Relaxed structures from a DFT study of these cases:
- HfI4 adsorbed on a full inhibitor layer of pyridine (bound by pyridine → pyridine*; 2.5 per nm²) on bare Ru(0001)
- the reaction HfI4 → HfI3* + I* at a full inhibitor layer of pyridine (bound by pyridine → pyridine*; 2.5 per nm²) on bare Ru(0001)
- HfI4 adsorbed on a full inhibitor layer of pyridine (bound by pyridine → pyridine*; 2.5 per nm²), less one molecule per cell, on bare Ru(0001)
- the reaction HfI4 → HfI3* + I* at a full inhibitor layer of pyridine (bound by pyridine → pyridine*; 2.5 per nm²), less one molecule per cell, on bare Ru(0001)

They can include metastable forms and reference structures, such as a clean host or a free molecule. Learned potentials proposed many of the starting structures, and made any amorphous part.

A slab (C15H15HfI4N3Ru100), relaxed in r2SCAN+rVV10 with the first 50 atoms held:
138
Lattice="13.485 0 0 -6.7425 11.6784 0 0 0 25" pbc="T T F"
Ru 0 1.557 6
Ru 2.697 1.557 6
Ru 5.394 1.557 6
Ru 8.091 1.557 6
Ru 10.788 1.557 6
Ru -1.349 3.893 6
Ru 1.348 3.893 6
Ru 4.045 3.893 6
Ru 6.742 3.893 6
Ru 9.439 3.893 6
Ru -2.697 6.229 6
Ru 0 6.229 6
Ru 2.697 6.229 6
Ru 5.394 6.229 6
Ru 8.091 6.229 6
Ru -4.046 8.564 6
Ru -1.349 8.564 6
Ru 1.348 8.564 6
Ru 4.045 8.564 6
Ru 6.742 8.564 6
Ru -5.394 10.9 6
Ru -2.697 10.9 6
Ru 0 10.9 6
Ru 2.697 10.9 6
Ru 5.394 10.9 6
Ru 1.348 0.779 8.126
Ru 4.045 0.779 8.126
Ru 6.742 0.779 8.126
Ru 9.439 0.779 8.126
Ru 12.136 0.779 8.126
Ru 0 3.114 8.126
Ru 2.697 3.114 8.126
Ru 5.394 3.114 8.126
Ru 8.091 3.114 8.126
Ru 10.788 3.114 8.126
Ru -1.349 5.45 8.126
Ru 1.348 5.45 8.126
Ru 4.045 5.45 8.126
Ru 6.742 5.45 8.126
Ru 9.439 5.45 8.126
Ru -2.697 7.786 8.126
Ru 0 7.786 8.126
Ru 2.697 7.786 8.126
Ru 5.394 7.786 8.126
Ru 8.091 7.786 8.126
Ru -4.046 10.121 8.126
Ru -1.349 10.121 8.126
Ru 1.348 10.121 8.126
Ru 4.045 10.121 8.126
Ru 6.742 10.121 8.126
Ru 2.692 1.548 10.228
Ru -0.004 1.551 10.236
Ru 8.093 1.558 10.231
Ru 10.788 1.569 10.249
Ru 1.349 3.897 10.249
Ru 4.043 3.901 10.235
Ru 9.455 3.894 10.217
Ru -2.707 6.235 10.245
Ru 0.009 6.226 10.235
Ru -4.053 8.569 10.247
Ru 6.742 8.558 10.24
Ru -5.396 10.889 10.247
Ru 0.003 10.886 10.235
Ru 5.405 1.562 10.26
Ru -1.35 3.88 10.252
Ru 6.739 3.887 10.253
Ru 2.693 6.238 10.255
Ru 5.405 6.225 10.256
Ru 8.075 6.218 10.276
Ru -1.353 8.566 10.251
Ru 1.352 8.553 10.265
Ru 4.055 8.559 10.262
Ru -2.696 10.883 10.256
Ru 2.701 10.889 10.259
Ru 5.391 10.893 10.262
Ru 1.331 0.774 12.265
Ru 4.027 0.779 12.279
Ru 6.751 0.77 12.328
Ru 9.49 0.808 12.293
Ru 12.15 0.75 12.281
Ru 0.014 3.054 12.347
Ru 2.698 3.108 12.274
Ru 5.396 3.074 12.333
Ru 8.163 3.11 12.328
Ru 1.335 5.434 12.349
Ru 4.024 5.424 12.261
Ru 9.415 5.43 12.275
Ru -1.396 5.463 12.324
Ru -2.701 7.783 12.318
Ru 0.002 7.778 12.282
Ru 2.676 7.79 12.344
Ru 5.374 7.779 12.333
Ru -1.318 10.11 12.294
Ru 1.339 10.111 12.3
Ru 4.045 10.153 12.322
Ru 6.756 10.168 12.285
Ru 10.779 3.088 12.391
Ru 6.698 5.429 12.371
Ru 8.073 7.762 12.361
Ru -4.073 10.171 12.411
N 4.419 8.13 14.2
C -1.77 3.63 14.416
C 0.704 3.762 14.443
N 0.744 5.149 14.376
C -0.503 5.774 14.384
H 3.535 6.228 14.393
C 9.15 7.398 14.395
N -3.019 7.861 14.401
C -2.854 9.222 14.42
C -5.25 9.678 14.437
Hf 7.208 2.574 14.547
C -0.478 2.987 14.513
C -1.738 5.077 14.473
C 8.017 8.251 14.491
H 5.286 10.005 14.495
C 3.41 7.291 14.604
C -3.915 10.166 14.56
I 4.208 2.136 14.679
H 1.644 3.31 14.733
H 9.034 6.357 14.696
H -0.488 6.832 14.657
H -1.844 9.548 14.657
I 0.444 11.23 14.704
C 4.44 9.381 14.768
H 7.43 10.339 14.753
H -0.416 1.975 14.9
H 10.868 3.132 14.89
H -2.587 5.612 14.871
H 7.098 7.882 14.924
H -3.704 11.142 14.973
I 6.356 5.244 15.141
C 2.447 7.676 15.545
C 3.54 9.786 15.739
H 1.7 6.94 15.814
C 2.523 8.922 16.141
H 3.641 10.779 16.16
I 8.909 2.496 16.765
H 1.816 9.216 16.906

A slab (C15H15HfI4N3Ru100), relaxed in r2SCAN+rVV10 with the first 50 atoms held:
138
Lattice="13.485 0 0 -6.7425 11.6784 0 0 0 25" pbc="T T F"
Ru 0 1.557 6
Ru 2.697 1.557 6
Ru 5.394 1.557 6
Ru 8.091 1.557 6
Ru 10.788 1.557 6
Ru -1.349 3.893 6
Ru 1.348 3.893 6
Ru 4.045 3.893 6
Ru 6.742 3.893 6
Ru 9.439 3.893 6
Ru -2.697 6.229 6
Ru 0 6.229 6
Ru 2.697 6.229 6
Ru 5.394 6.229 6
Ru 8.091 6.229 6
Ru -4.046 8.564 6
Ru -1.349 8.564 6
Ru 1.348 8.564 6
Ru 4.045 8.564 6
Ru 6.742 8.564 6
Ru -5.394 10.9 6
Ru -2.697 10.9 6
Ru 0 10.9 6
Ru 2.697 10.9 6
Ru 5.394 10.9 6
Ru 1.348 0.779 8.126
Ru 4.045 0.779 8.126
Ru 6.742 0.779 8.126
Ru 9.439 0.779 8.126
Ru 12.136 0.779 8.126
Ru 0 3.114 8.126
Ru 2.697 3.114 8.126
Ru 5.394 3.114 8.126
Ru 8.091 3.114 8.126
Ru 10.788 3.114 8.126
Ru -1.349 5.45 8.126
Ru 1.348 5.45 8.126
Ru 4.045 5.45 8.126
Ru 6.742 5.45 8.126
Ru 9.439 5.45 8.126
Ru -2.697 7.786 8.126
Ru 0 7.786 8.126
Ru 2.697 7.786 8.126
Ru 5.394 7.786 8.126
Ru 8.091 7.786 8.126
Ru -4.046 10.121 8.126
Ru -1.349 10.121 8.126
Ru 1.348 10.121 8.126
Ru 4.045 10.121 8.126
Ru 6.742 10.121 8.126
Ru 10.793 1.557 10.248
Ru -1.35 3.892 10.245
Ru 1.341 3.887 10.249
Ru 4.026 3.894 10.188
Ru 6.76 3.891 10.242
Ru 0.014 6.23 10.227
Ru 5.401 6.227 10.239
Ru -4.05 8.571 10.24
Ru 1.358 8.56 10.248
Ru 6.742 8.573 10.235
Ru 0.01 10.894 10.23
Ru 0.004 1.56 10.266
Ru 2.704 1.556 10.254
Ru 5.402 1.559 10.268
Ru 8.087 1.563 10.264
Ru 9.45 3.9 10.257
Ru -2.698 6.231 10.262
Ru 2.693 6.234 10.258
Ru 8.1 6.232 10.269
Ru -1.346 8.571 10.258
Ru 4.045 8.571 10.252
Ru -5.39 10.896 10.255
Ru -2.687 10.911 10.288
Ru 2.705 10.896 10.259
Ru 5.395 10.898 10.263
Ru 1.336 0.769 12.285
Ru 9.481 0.781 12.271
Ru 12.161 0.758 12.286
Ru 2.714 3.114 12.273
Ru 5.383 3.133 12.262
Ru 10.798 3.089 12.29
Ru 9.442 5.439 12.293
Ru -1.36 5.461 12.349
Ru 4.067 5.462 12.289
Ru 6.715 5.459 12.303
Ru -2.693 7.799 12.31
Ru -0.001 7.79 12.281
Ru 2.708 7.796 12.274
Ru 5.377 7.777 12.26
Ru -1.313 10.126 12.298
Ru 1.36 10.091 12.302
Ru 6.741 10.137 12.305
Ru 4.007 0.815 12.385
Ru 6.78 0.757 12.376
Ru -0.024 3.062 12.414
Ru 8.136 3.114 12.39
Ru 1.412 5.475 12.363
Ru 8.022 7.77 12.401
Ru -4.04 10.136 12.371
Ru 4.054 10.116 12.398
C -0.288 6.059 14.347
C 9.328 7.164 14.349
Hf 6.192 2.237 14.429
C 1.441 4.446 14.421
N 1.078 5.768 14.422
N -3.016 7.94 14.391
C 7.804 9.066 14.418
C -3.23 9.317 14.447
C 0.496 3.353 14.515
C -0.89 3.666 14.487
C -1.302 5.06 14.48
C 8.003 7.659 14.542
C -4.516 9.914 14.502
H 9.487 6.099 14.55
H -0.544 7.088 14.614
H 3.468 8.054 14.613
N 4.013 10.056 14.555
H 11.278 0.367 14.728
H 2.461 4.261 14.748
H 6.841 9.484 14.717
I 0.369 10.994 14.734
I 5.28 5.119 14.775
H -2.371 9.891 14.774
H -1.595 2.932 14.864
H -4.633 10.893 14.942
H 0.837 2.424 14.953
H -2.23 5.33 14.967
H 7.243 7.012 14.954
I 8.826 3.147 15.112
I 3.637 1.353 15.23
C 3.643 8.942 15.22
C 4.25 11.159 15.291
C 3.495 8.896 16.595
C 4.123 11.191 16.668
H 3.19 7.964 17.054
H 11.06 0.439 17.192
C 3.735 10.04 17.342
H 3.622 10.037 18.419

A slab (C15H15N3Ru100), relaxed in r2SCAN+rVV10 with the first 50 atoms held:
133
Lattice="13.485 0 0 -6.7425 11.6784 0 0 0 22.5" pbc="T T F"
Ru 0 1.557 6
Ru 2.697 1.557 6
Ru 5.394 1.557 6
Ru 8.091 1.557 6
Ru 10.788 1.557 6
Ru -1.349 3.893 6
Ru 1.348 3.893 6
Ru 4.045 3.893 6
Ru 6.742 3.893 6
Ru 9.439 3.893 6
Ru -2.697 6.229 6
Ru 0 6.229 6
Ru 2.697 6.229 6
Ru 5.394 6.229 6
Ru 8.091 6.229 6
Ru -4.046 8.564 6
Ru -1.349 8.564 6
Ru 1.348 8.564 6
Ru 4.045 8.564 6
Ru 6.742 8.564 6
Ru -5.394 10.9 6
Ru -2.697 10.9 6
Ru 0 10.9 6
Ru 2.697 10.9 6
Ru 5.394 10.9 6
Ru 1.348 0.779 8.126
Ru 4.045 0.779 8.126
Ru 6.742 0.779 8.126
Ru 9.439 0.779 8.126
Ru 12.136 0.779 8.126
Ru 0 3.114 8.126
Ru 2.697 3.114 8.126
Ru 5.394 3.114 8.126
Ru 8.091 3.114 8.126
Ru 10.788 3.114 8.126
Ru -1.349 5.45 8.126
Ru 1.348 5.45 8.126
Ru 4.045 5.45 8.126
Ru 6.742 5.45 8.126
Ru 9.439 5.45 8.126
Ru -2.697 7.786 8.126
Ru 0 7.786 8.126
Ru 2.697 7.786 8.126
Ru 5.394 7.786 8.126
Ru 8.091 7.786 8.126
Ru -4.046 10.121 8.126
Ru -1.349 10.121 8.126
Ru 1.348 10.121 8.126
Ru 4.045 10.121 8.126
Ru 6.742 10.121 8.126
Ru 2.701 1.557 10.244
Ru 10.785 1.555 10.246
Ru -1.355 3.885 10.241
Ru 1.351 3.887 10.242
Ru -2.7 6.223 10.247
Ru 0.005 6.231 10.224
Ru 2.705 6.229 10.237
Ru 5.398 6.225 10.246
Ru -4.046 8.566 10.234
Ru -1.345 8.568 10.248
Ru 1.351 8.568 10.244
Ru 6.74 8.566 10.236
Ru 0 1.568 10.26
Ru 5.395 1.555 10.253
Ru 8.087 1.554 10.254
Ru 4.044 3.886 10.254
Ru 6.739 3.887 10.255
Ru 9.44 3.889 10.27
Ru 8.094 6.224 10.262
Ru 4.047 8.567 10.258
Ru -5.395 10.891 10.258
Ru -2.694 10.896 10.255
Ru 0.001 10.9 10.268
Ru 2.697 10.893 10.254
Ru 5.388 10.894 10.264
Ru 12.159 0.741 12.279
Ru 1.352 0.766 12.28
Ru 4.046 0.816 12.297
Ru 6.739 0.778 12.306
Ru 9.416 0.791 12.29
Ru 2.738 3.086 12.321
Ru 5.393 3.11 12.308
Ru 8.092 3.11 12.307
Ru 10.75 3.073 12.322
Ru -1.364 5.442 12.332
Ru 6.707 5.411 12.301
Ru 9.407 5.414 12.302
Ru 1.387 5.474 12.314
Ru 4.081 5.46 12.287
Ru 5.378 7.741 12.278
Ru -2.678 7.775 12.308
Ru 0.032 7.813 12.29
Ru 2.697 7.779 12.276
Ru -1.303 10.139 12.311
Ru 1.328 10.11 12.299
Ru 6.731 10.145 12.311
Ru -0.018 3.052 12.426
Ru 8.048 7.752 12.369
Ru 4.038 10.109 12.393
Ru -4.038 10.161 12.366
C 1.23 3.875 14.334
C -1.186 3.611 14.417
N 1.161 5.26 14.379
C -0.103 5.82 14.394
C -4.169 7.228 14.352
N -2.932 7.863 14.385
C -2.949 9.247 14.386
C 8.084 9.34 14.432
H 2.236 3.475 14.537
C -1.305 5.059 14.466
C 8.068 7.906 14.515
C -4.14 10.029 14.515
C 0.106 3.018 14.567
H 9.348 6.159 14.592
H -1.99 9.708 14.638
N 4.054 10.079 14.555
H 11.259 0.409 14.673
H 11.419 3.025 14.694
H -0.134 6.877 14.664
H 3.578 8.066 14.665
H 7.18 9.885 14.716
H -2.168 5.513 14.934
H 7.215 7.387 14.937
H -4.086 11.025 14.937
H 0.247 2.025 14.977
C 3.791 8.956 15.254
C 4.33 11.191 15.263
C 3.8 8.908 16.637
C 4.356 11.222 16.646
H 11.323 0.477 17.148
H 3.576 7.97 17.128
C 4.088 10.06 17.356
H 4.098 10.053 18.439

A slab (C15H15HfI4N3Ru100), relaxed in r2SCAN+rVV10 with the first 50 atoms held:
138
Lattice="13.485 0 0 -6.7425 11.6784 0 0 0 25" pbc="T T F"
Ru 0 1.557 6
Ru 2.697 1.557 6
Ru 5.394 1.557 6
Ru 8.091 1.557 6
Ru 10.788 1.557 6
Ru -1.349 3.893 6
Ru 1.348 3.893 6
Ru 4.045 3.893 6
Ru 6.742 3.893 6
Ru 9.439 3.893 6
Ru -2.697 6.229 6
Ru 0 6.229 6
Ru 2.697 6.229 6
Ru 5.394 6.229 6
Ru 8.091 6.229 6
Ru -4.046 8.564 6
Ru -1.349 8.564 6
Ru 1.348 8.564 6
Ru 4.045 8.564 6
Ru 6.742 8.564 6
Ru -5.394 10.9 6
Ru -2.697 10.9 6
Ru 0 10.9 6
Ru 2.697 10.9 6
Ru 5.394 10.9 6
Ru 1.348 0.779 8.126
Ru 4.045 0.779 8.126
Ru 6.742 0.779 8.126
Ru 9.439 0.779 8.126
Ru 12.136 0.779 8.126
Ru 0 3.114 8.126
Ru 2.697 3.114 8.126
Ru 5.394 3.114 8.126
Ru 8.091 3.114 8.126
Ru 10.788 3.114 8.126
Ru -1.349 5.45 8.126
Ru 1.348 5.45 8.126
Ru 4.045 5.45 8.126
Ru 6.742 5.45 8.126
Ru 9.439 5.45 8.126
Ru -2.697 7.786 8.126
Ru 0 7.786 8.126
Ru 2.697 7.786 8.126
Ru 5.394 7.786 8.126
Ru 8.091 7.786 8.126
Ru -4.046 10.121 8.126
Ru -1.349 10.121 8.126
Ru 1.348 10.121 8.126
Ru 4.045 10.121 8.126
Ru 6.742 10.121 8.126
Ru 10.793 1.549 10.24
Ru 2.69 1.579 10.222
Ru 1.345 3.89 10.244
Ru 6.751 3.891 10.237
Ru 0.003 6.227 10.239
Ru 8.092 6.232 10.234
Ru -4.038 8.554 10.247
Ru 6.745 8.561 10.244
Ru -2.695 10.888 10.222
Ru 2.695 10.888 10.245
Ru 5.393 10.894 10.244
Ru -0.009 1.559 10.255
Ru 5.402 1.551 10.258
Ru 8.068 1.56 10.257
Ru -1.339 3.9 10.261
Ru 4.024 3.869 10.267
Ru 9.442 3.896 10.254
Ru -2.683 6.227 10.268
Ru 2.703 6.237 10.272
Ru 5.404 6.227 10.251
Ru -1.35 8.545 10.268
Ru 1.354 8.558 10.252
Ru 4.055 8.572 10.264
Ru -5.393 10.892 10.256
Ru -0.011 10.898 10.255
Ru 1.334 0.738 12.286
Ru 3.941 0.748 12.3
Ru 9.448 0.786 12.279
Ru 12.17 0.769 12.279
Ru 2.694 3.078 12.321
Ru 8.106 3.118 12.302
Ru 10.787 3.101 12.28
Ru 5.383 3.156 12.349
Ru 4.055 5.435 12.27
Ru 6.785 5.449 12.301
Ru 9.429 5.45 12.268
Ru -0.002 7.772 12.285
Ru 8.091 7.784 12.266
Ru -4.073 10.135 12.288
Ru -1.358 10.12 12.301
Ru 1.336 10.12 12.272
Ru 6.78 10.136 12.289
Ru 6.773 0.738 12.379
Ru 0.014 3.04 12.409
Ru -1.361 5.45 12.419
Ru 1.407 5.482 12.373
Ru -2.734 7.79 12.368
Ru 2.723 7.812 12.378
Ru 5.432 7.764 12.353
Ru 4.035 10.172 12.411
Hf 4.993 1.559 14.384
C 1.559 4.569 14.418
N 0.973 5.809 14.429
C -0.431 5.875 14.424
N 5.119 7.749 14.448
N -3.413 7.855 14.433
C 5.533 9.05 14.423
C 0.805 3.33 14.469
C -0.613 3.402 14.502
C -1.251 4.713 14.511
H 9.697 5.81 14.501
C 3.74 7.51 14.458
C 2.773 8.539 14.525
C 3.24 9.915 14.503
C 4.638 10.168 14.52
I 9.37 2.279 14.591
H -3.141 9.907 14.611
I 5.694 4.497 14.71
H 6.587 9.205 14.662
I -0.212 10.81 14.743
H 2.582 4.543 14.787
H 3.461 6.519 14.795
H -0.819 6.822 14.796
H 1.306 2.456 14.871
H -1.161 2.571 14.927
H 1.804 8.302 14.948
H 2.588 10.697 14.864
H 5.028 11.114 14.88
H -2.206 4.786 15.014
C 9.482 6.768 14.978
C -3.639 9.042 15.044
C 8.662 6.822 16.092
C -4.446 9.176 16.162
H 8.216 5.907 16.461
H -4.58 10.163 16.587
I 3.478 1.453 16.736
C 8.426 8.05 16.697
H 7.783 8.125 17.565
